Relaxed structures from a DFT study of the reaction Ga(CH3)3(g) → Ga(CH3)2* + CH3* (dissociative adsorption; Ga(CH3)2 goes to the Si rest atom and CH3 to the Si adatom) at an adatom and the nearest rest atom (bare Si and bare Si) on clean Si(111)-2×2 with adatoms

They can include metastable forms, forms that only their symmetry keeps from distorting, and reference structures, such as a clean host or a free molecule. Many lattices were held, and may come from another functional. Learned potentials proposed many of the starting structures, and made any amorphous part.

A slab (3 C, 1 Ga, 21 H and 99 Si atoms), relaxed in r2SCAN+rVV10 with the first 36 atoms held:
124
Lattice="13.3149 0 0 6.6575 11.5311 0 0 0 30" pbc="T T F"
H 0 0 6
H 6.657 0 6
H 3.329 1.922 6
H 9.986 1.922 6
H 6.658 3.844 6
H 13.315 3.844 6
H 3.329 5.766 6
H 9.986 5.766 6
H 6.657 7.687 6
H 13.315 7.687 6
H 9.986 9.609 6
H 16.644 9.609 6
Si 0 0 7.49
Si 6.657 0 7.49
Si 3.329 1.922 7.49
Si 9.986 1.922 7.49
Si 6.658 3.844 7.49
Si 13.315 3.844 7.49
Si 3.329 5.766 7.49
Si 9.986 5.766 7.49
Si 6.657 7.687 7.49
Si 13.315 7.687 7.49
Si 9.986 9.609 7.49
Si 16.644 9.609 7.49
Si 2.219 0 8.275
Si 8.877 0 8.275
Si 5.548 1.922 8.275
Si 12.205 1.922 8.275
Si 2.219 3.844 8.275
Si 8.877 3.844 8.275
Si 5.548 5.766 8.275
Si 12.205 5.766 8.275
Si 8.877 7.687 8.275
Si 15.534 7.687 8.275
Si 5.548 9.609 8.275
Si 12.205 9.609 8.275
Si 2.215 0.006 10.636
Si 5.547 1.923 10.588
Si 12.212 1.922 10.636
Si 15.529 3.839 10.635
Si 8.874 3.851 10.636
Si 5.555 5.767 10.635
Si 12.206 5.767 10.586
Si 8.873 7.682 10.636
Si 15.53 7.695 10.636
Si 5.547 9.609 10.585
Si 12.212 9.61 10.636
Si 15.53 11.526 10.636
Si 4.45 0.022 11.393
Si 7.742 1.923 11.392
Si 4.45 3.824 11.391
Si 11.109 3.866 11.392
Si 14.399 5.767 11.392
Si 4.45 7.71 11.391
Si 11.109 7.666 11.391
Si 7.741 9.609 11.392
Si 17.765 11.509 11.391
Si 1.11 1.922 11.457
Si 7.767 5.766 11.456
Si 14.424 9.611 11.457
Si 4.472 0.061 13.745
Si 7.696 1.923 13.745
Si 4.472 3.785 13.743
Si 11.134 3.912 13.743
Si 14.347 5.768 13.742
Si 11.134 7.621 13.742
Si 17.79 7.755 13.742
Si 7.689 9.61 13.743
Si 17.792 11.464 13.742
Si 14.42 1.924 13.831
Si 7.768 5.771 13.831
Si 14.424 9.609 13.832
Si 9.993 1.922 14.172
Si 16.64 5.772 14.172
Si 9.982 9.603 14.173
Si 3.319 1.924 14.642
Si 6.661 3.853 14.642
Si 13.318 11.526 14.646
Si 0.003 0.006 14.654
Si 13.318 3.841 14.652
Si 9.979 5.767 14.653
Si 6.659 7.683 14.652
Si 13.317 7.695 14.652
Si 16.636 9.611 14.652
Si 9.985 1.927 16.44
Si 16.639 5.774 16.44
Si 9.982 9.613 16.441
Si 6.607 0.086 17.047
Si 3.421 1.928 17.043
Si 6.606 3.767 17.042
Si 13.239 3.975 17.054
Si 10.13 5.771 17.054
Si 13.238 7.564 17.054
Si 6.581 7.819 17.054
Si 16.789 9.613 17.055
Si 19.895 11.409 17.054
Si 8.947 0.104 17.578
Si 12.096 1.927 17.568
Si 8.944 3.748 17.575
Si 15.583 3.961 17.576
Si 5.421 5.782 17.577
Si 15.585 7.598 17.567
Si 8.927 7.785 17.568
Si 12.079 9.6 17.578
Si 8.925 11.424 17.576
Si 5.544 1.928 18.037
Si 12.203 5.769 18.169
Si 18.861 9.613 18.169
Si 9.985 1.927 18.859
Si 16.64 5.77 18.86
Si 9.982 9.612 18.861
Ga 5.537 1.95 20.588
H 3.558 0.262 20.747
H 7.986 1.078 20.745
H 7.975 2.866 20.739
H 3.524 3.599 20.747
H 11.772 10.913 20.739
H 5.065 4.507 20.751
C 4.588 0.265 21.115
C 7.471 1.97 21.114
C 4.553 3.613 21.119
H 4.556 0.199 22.208
H 7.544 1.974 22.207
H 4.515 3.67 22.212

A slab (3 C, 1 Ga, 21 H and 99 Si atoms), relaxed in r2SCAN+rVV10 with the first 36 atoms held:
124
Lattice="13.3149 0 0 6.6575 11.5311 0 0 0 30" pbc="T T F"
H 0 0 6
H 6.657 0 6
H 3.329 1.922 6
H 9.986 1.922 6
H 6.658 3.844 6
H 13.315 3.844 6
H 3.329 5.766 6
H 9.986 5.766 6
H 6.657 7.687 6
H 13.315 7.687 6
H 9.986 9.609 6
H 16.644 9.609 6
Si 0 0 7.49
Si 6.657 0 7.49
Si 3.329 1.922 7.49
Si 9.986 1.922 7.49
Si 6.658 3.844 7.49
Si 13.315 3.844 7.49
Si 3.329 5.766 7.49
Si 9.986 5.766 7.49
Si 6.657 7.687 7.49
Si 13.315 7.687 7.49
Si 9.986 9.609 7.49
Si 16.644 9.609 7.49
Si 2.219 0 8.275
Si 8.877 0 8.275
Si 5.548 1.922 8.275
Si 12.205 1.922 8.275
Si 2.219 3.844 8.275
Si 8.877 3.844 8.275
Si 5.548 5.766 8.275
Si 12.205 5.766 8.275
Si 8.877 7.687 8.275
Si 15.534 7.687 8.275
Si 5.548 9.609 8.275
Si 12.205 9.609 8.275
Si 2.213 0.006 10.638
Si 5.543 1.922 10.583
Si 12.21 1.922 10.637
Si 15.528 3.838 10.638
Si 8.877 3.85 10.634
Si 5.555 5.768 10.638
Si 12.208 5.77 10.585
Si 8.875 7.685 10.637
Si 15.532 7.69 10.637
Si 5.549 9.605 10.585
Si 12.213 9.609 10.638
Si 15.535 11.525 10.634
Si 4.448 0.02 11.391
Si 7.735 1.922 11.375
Si 4.448 3.824 11.39
Si 11.115 3.874 11.389
Si 7.771 5.768 11.449
Si 14.4 5.765 11.4
Si 4.45 7.708 11.399
Si 11.109 7.667 11.398
Si 7.742 9.609 11.399
Si 17.772 11.501 11.389
Si 14.423 1.922 11.459
Si 14.428 9.608 11.45
Si 4.481 0.058 13.746
Si 7.712 1.922 13.712
Si 4.481 3.788 13.744
Si 11.132 3.905 13.731
Si 17.791 11.472 13.73
Si 14.414 1.922 13.837
Si 7.781 5.78 13.821
Si 14.345 5.755 13.758
Si 11.133 7.616 13.755
Si 17.787 7.761 13.756
Si 7.687 9.618 13.757
Si 14.438 9.598 13.823
Si 9.992 1.923 14.161
Si 16.642 5.769 14.177
Si 9.985 9.605 14.179
Si 3.322 1.923 14.627
Si 6.681 3.856 14.608
Si 13.338 11.521 14.613
Si 13.31 0.01 14.671
Si 13.309 3.832 14.672
Si 9.984 5.757 14.666
Si 6.661 7.682 14.653
Si 13.321 7.693 14.654
Si 16.641 9.622 14.666
Si 9.985 1.924 16.395
Si 16.629 5.776 16.455
Si 9.973 9.607 16.456
Si 6.682 0.034 17.001
Si 3.362 1.925 17.032
Si 6.68 3.815 16.994
Si 13.201 3.938 17.079
Si 10.118 5.736 17.071
Si 13.242 7.555 17.061
Si 6.585 7.822 17.06
Si 16.778 9.642 17.072
Si 19.857 11.442 17.079
Si 9.002 0.174 17.64
Si 11.989 1.924 17.644
Si 8.999 3.672 17.638
Si 15.551 3.966 17.589
Si 5.431 5.779 17.571
Si 15.59 7.615 17.569
Si 8.932 7.764 17.568
Si 12.089 9.598 17.574
Si 8.893 11.415 17.591
Si 5.572 1.926 17.8
Si 12.198 5.764 18.169
Si 18.857 9.613 18.169
Si 16.643 5.781 18.862
Si 9.983 9.595 18.862
Si 9.98 1.924 19.07
Ga 6.075 1.948 20.157
H 6.809 4.404 20.423
H 13.508 11.049 20.491
C 9.988 1.923 20.949
C 6.294 0.238 21.097
C 6.31 3.673 21.065
H 10.541 1.054 21.316
H 8.971 1.879 21.35
H 10.469 2.832 21.32
H 5.323 4.08 21.311
H 11.96 11.338 21.278
H 6.876 3.566 21.994
H 6.797 0.362 22.058

A slab (3 C, 1 Ga, 21 H and 99 Si atoms), relaxed in r2SCAN+rVV10 with the first 36 atoms held:
124
Lattice="13.3149 0 0 6.6575 11.5311 0 0 0 30" pbc="T T F"
H 0 0 6
H 6.657 0 6
H 3.329 1.922 6
H 9.986 1.922 6
H 6.658 3.844 6
H 13.315 3.844 6
H 3.329 5.766 6
H 9.986 5.766 6
H 6.657 7.687 6
H 13.315 7.687 6
H 9.986 9.609 6
H 16.644 9.609 6
Si 0 0 7.49
Si 6.657 0 7.49
Si 3.329 1.922 7.49
Si 9.986 1.922 7.49
Si 6.658 3.844 7.49
Si 13.315 3.844 7.49
Si 3.329 5.766 7.49
Si 9.986 5.766 7.49
Si 6.657 7.687 7.49
Si 13.315 7.687 7.49
Si 9.986 9.609 7.49
Si 16.644 9.609 7.49
Si 2.219 0 8.275
Si 8.877 0 8.275
Si 5.548 1.922 8.275
Si 12.205 1.922 8.275
Si 2.219 3.844 8.275
Si 8.877 3.844 8.275
Si 5.548 5.766 8.275
Si 12.205 5.766 8.275
Si 8.877 7.687 8.275
Si 15.534 7.687 8.275
Si 5.548 9.609 8.275
Si 12.205 9.609 8.275
Si 2.213 0.006 10.635
Si 5.547 1.923 10.588
Si 12.21 1.922 10.635
Si 15.529 3.838 10.635
Si 8.874 3.851 10.635
Si 5.554 5.766 10.635
Si 12.206 5.766 10.588
Si 8.874 7.683 10.635
Si 15.531 7.692 10.634
Si 5.547 9.608 10.588
Si 12.212 9.609 10.635
Si 15.53 11.525 10.635
Si 4.449 0.021 11.39
Si 7.743 1.923 11.39
Si 4.449 3.824 11.39
Si 11.108 3.865 11.394
Si 14.4 5.765 11.394
Si 4.45 7.708 11.393
Si 11.108 7.667 11.393
Si 7.742 9.609 11.394
Si 17.764 11.509 11.393
Si 14.421 1.922 11.453
Si 7.767 5.768 11.453
Si 14.425 9.607 11.452
Si 4.472 0.063 13.741
Si 7.694 1.923 13.741
Si 4.473 3.782 13.74
Si 11.133 3.91 13.746
Si 14.347 5.767 13.745
Si 11.133 7.621 13.746
Si 17.79 7.753 13.745
Si 7.689 9.609 13.746
Si 17.79 11.464 13.745
Si 14.416 1.922 13.825
Si 7.769 5.772 13.824
Si 14.427 9.604 13.824
Si 9.988 1.922 14.175
Si 16.641 5.767 14.173
Si 9.984 9.607 14.175
Si 3.313 1.923 14.633
Si 6.663 3.857 14.633
Si 13.32 11.52 14.633
Si 13.317 0.006 14.655
Si 13.318 3.839 14.653
Si 9.978 5.766 14.654
Si 6.659 7.681 14.653
Si 13.317 7.695 14.653
Si 16.635 9.609 14.653
Si 9.988 1.927 16.446
Si 16.636 5.776 16.445
Si 9.978 9.61 16.446
Si 6.609 0.082 17.025
Si 3.42 1.926 17.026
Si 6.606 3.766 17.025
Si 13.237 3.973 17.057
Si 10.13 5.772 17.056
Si 13.239 7.56 17.056
Si 6.582 7.818 17.056
Si 16.789 9.61 17.055
Si 19.893 11.408 17.057
Si 8.942 0.097 17.574
Si 12.095 1.925 17.572
Si 8.938 3.753 17.574
Si 15.581 3.952 17.574
Si 5.429 5.778 17.573
Si 15.584 7.597 17.572
Si 8.926 7.783 17.572
Si 12.087 9.6 17.574
Si 8.922 11.431 17.574
Si 5.547 1.923 17.998
Si 12.202 5.768 18.17
Si 18.86 9.611 18.17
Si 9.984 1.925 18.854
Si 16.641 5.767 18.853
Si 9.983 9.611 18.854
H 7.544 0.21 20.571
H 3.087 1.043 20.576
Ga 5.556 1.916 20.557
H 3.097 2.815 20.583
H 7.566 3.594 20.589
H 6.037 4.489 20.569
H 12.66 10.867 20.59
C 6.524 0.22 20.972
C 3.604 1.925 20.971
C 6.54 3.603 20.971
H 6.602 0.106 22.059
H 3.466 1.921 22.058
H 6.599 3.728 22.058

A slab (3 C, 1 Ga, 21 H and 99 Si atoms), relaxed in r2SCAN+rVV10 with the first 36 atoms held:
124
Lattice="13.3149 0 0 6.6575 11.5311 0 0 0 30" pbc="T T F"
H 0 0 6
H 6.657 0 6
H 3.329 1.922 6
H 9.986 1.922 6
H 6.658 3.844 6
H 13.315 3.844 6
H 3.329 5.766 6
H 9.986 5.766 6
H 6.657 7.687 6
H 13.315 7.687 6
H 9.986 9.609 6
H 16.644 9.609 6
Si 0 0 7.49
Si 6.657 0 7.49
Si 3.329 1.922 7.49
Si 9.986 1.922 7.49
Si 6.658 3.844 7.49
Si 13.315 3.844 7.49
Si 3.329 5.766 7.49
Si 9.986 5.766 7.49
Si 6.657 7.687 7.49
Si 13.315 7.687 7.49
Si 9.986 9.609 7.49
Si 16.644 9.609 7.49
Si 2.219 0 8.275
Si 8.877 0 8.275
Si 5.548 1.922 8.275
Si 12.205 1.922 8.275
Si 2.219 3.844 8.275
Si 8.877 3.844 8.275
Si 5.548 5.766 8.275
Si 12.205 5.766 8.275
Si 8.877 7.687 8.275
Si 15.534 7.687 8.275
Si 5.548 9.609 8.275
Si 12.205 9.609 8.275
Si 2.216 0.005 10.636
Si 5.548 1.922 10.588
Si 12.213 1.921 10.635
Si 2.216 3.837 10.636
Si 8.874 3.849 10.636
Si 5.555 5.765 10.636
Si 12.206 5.765 10.584
Si 8.874 7.68 10.635
Si 15.53 7.693 10.635
Si 5.548 9.608 10.585
Si 12.212 9.609 10.636
Si 15.53 11.525 10.636
Si 4.45 0.021 11.394
Si 7.742 1.922 11.394
Si 4.451 3.822 11.394
Si 11.11 3.864 11.39
Si 14.399 5.765 11.39
Si 4.45 7.708 11.39
Si 11.109 7.664 11.39
Si 7.742 9.607 11.39
Si 17.766 11.508 11.39
Si 1.11 1.921 11.457
Si 7.767 5.765 11.457
Si 14.424 9.609 11.457
Si 4.473 0.058 13.746
Si 7.697 1.921 13.746
Si 4.473 3.781 13.746
Si 11.136 3.908 13.74
Si 14.348 5.765 13.739
Si 11.134 7.618 13.74
Si 4.476 7.752 13.739
Si 7.69 9.607 13.739
Si 17.793 11.462 13.739
Si 14.421 1.92 13.833
Si 7.769 5.766 13.834
Si 14.426 9.606 13.833
Si 9.994 1.92 14.171
Si 16.641 5.769 14.172
Si 9.983 9.599 14.172
Si 3.321 1.92 14.646
Si 6.661 3.849 14.647
Si 6.659 7.681 14.65
Si 16.638 9.608 14.65
Si 13.318 11.524 14.647
Si 0.003 0.001 14.652
Si 13.319 3.838 14.651
Si 9.982 5.762 14.653
Si 13.318 7.691 14.651
Si 9.987 1.927 16.439
Si 16.638 5.77 16.438
Si 9.983 9.61 16.439
Si 6.608 0.083 17.048
Si 3.422 1.924 17.046
Si 6.606 3.763 17.047
Si 13.239 3.974 17.054
Si 10.135 5.767 17.055
Si 13.238 7.559 17.054
Si 6.581 7.819 17.052
Si 16.794 9.609 17.051
Si 19.892 11.401 17.053
Si 8.95 0.1 17.573
Si 12.099 1.923 17.566
Si 8.947 3.745 17.578
Si 15.584 3.959 17.578
Si 5.422 5.781 17.573
Si 15.585 7.598 17.566
Si 8.927 7.779 17.565
Si 12.079 9.596 17.579
Si 8.923 11.42 17.573
Si 5.545 1.923 18.043
Si 12.205 5.766 18.175
Si 18.861 9.609 18.177
Si 9.989 1.918 18.858
Si 16.644 5.771 18.859
Si 9.976 9.608 18.858
Ga 5.538 1.926 20.598
H 3.453 0.361 20.717
H 7.947 0.934 20.713
H 5.206 4.513 20.707
H 8.01 2.718 20.799
H 3.622 3.684 20.767
H 11.613 10.925 20.772
C 4.47 0.313 21.116
C 7.467 1.825 21.126
C 4.661 3.655 21.111
H 4.401 0.267 22.209
H 7.536 1.768 22.218
H 4.658 3.741 22.203
